Relaxed crystal structures

ErBiO4 (P2/c), relaxed in r2SCAN:
{"group": "P2/c", "cell": {"a": 5.203, "b": 5.45, "c": 5.43, "beta": 93.28}, "sites": [["Er", "2e", 0, 0.2381, 0.25], ["Bi", "2f", 0.5, 0.7244, 0.25], ["O", "4g", 0.243, 0.0539, 0.5635], ["O", "4g", 0.2487, 0.4528, 0.9705]]}

ErIrBe4 (F-43m), relaxed in r2SCAN:
{"group": "F-43m", "cell": {"a": 6.544}, "sites": [["Er", "4a", 0, 0, 0], ["Ir", "4c", 0.25, 0.25, 0.25], ["Be", "16e", 0.6223, 0.6223, 0.6223]]}

ErWB4 (Cmmm), relaxed in r2SCAN:
{"group": "Cmmm", "cell": {"a": 7.368, "b": 9.443, "c": 3.598}, "sites": [["Er", "4i", 0, 0.2992, 0], ["W", "4g", 0.1698, 0, 0], ["B", "4j", 0, 0.0924, 0.5], ["B", "4h", 0.3766, 0, 0.5], ["B", "8q", 0.2252, 0.1583, 0.5]]}

ErTaO4 (P2/c), relaxed in r2SCAN:
{"group": "P2/c", "cell": {"a": 5.077, "b": 5.405, "c": 5.265, "beta": 96.34}, "sites": [["Er", "2e", 0, 0.2344, 0.25], ["Ta", "2f", 0.5, 0.6977, 0.25], ["O", "4g", 0.2495, 0.0802, 0.596], ["O", "4g", 0.2656, 0.4376, 0.9913]]}

ErWB4 (Pbam), relaxed in r2SCAN:
{"group": "Pbam", "cell": {"a": 5.993, "b": 23.201, "c": 3.599}, "sites": [["Er", "4g", 0.2495, 0.0504, 0], ["Er", "4g", 0.9938, 0.1997, 0], ["W", "4g", 0.7503, 0.0828, 0], ["W", "4g", 0.4912, 0.1674, 0], ["B", "4h", 0.906, 0.0309, 0.5], ["B", "4h", 0.3329, 0.2182, 0.5], ["B", "4h", 0.9881, 0.1083, 0.5], ["B", "4h", 0.254, 0.1409, 0.5], ["B", "4h", 0.5068, 0.1019, 0.5], ["B", "4h", 0.7358, 0.1488, 0.5], ["B", "4h", 0.5954, 0.0291, 0.5], ["B", "4h", 0.6446, 0.2219, 0.5]]}

ErWB4 (P6/mmm), relaxed in r2SCAN:
{"group": "P6/mmm", "cell": {"a": 3.109, "c": 7.062}, "sites": [["Er", "1a", 0, 0, 0], ["W", "1b", 0, 0, 0.5], ["B", "4h", "1/3", "2/3", 0.2718]]}
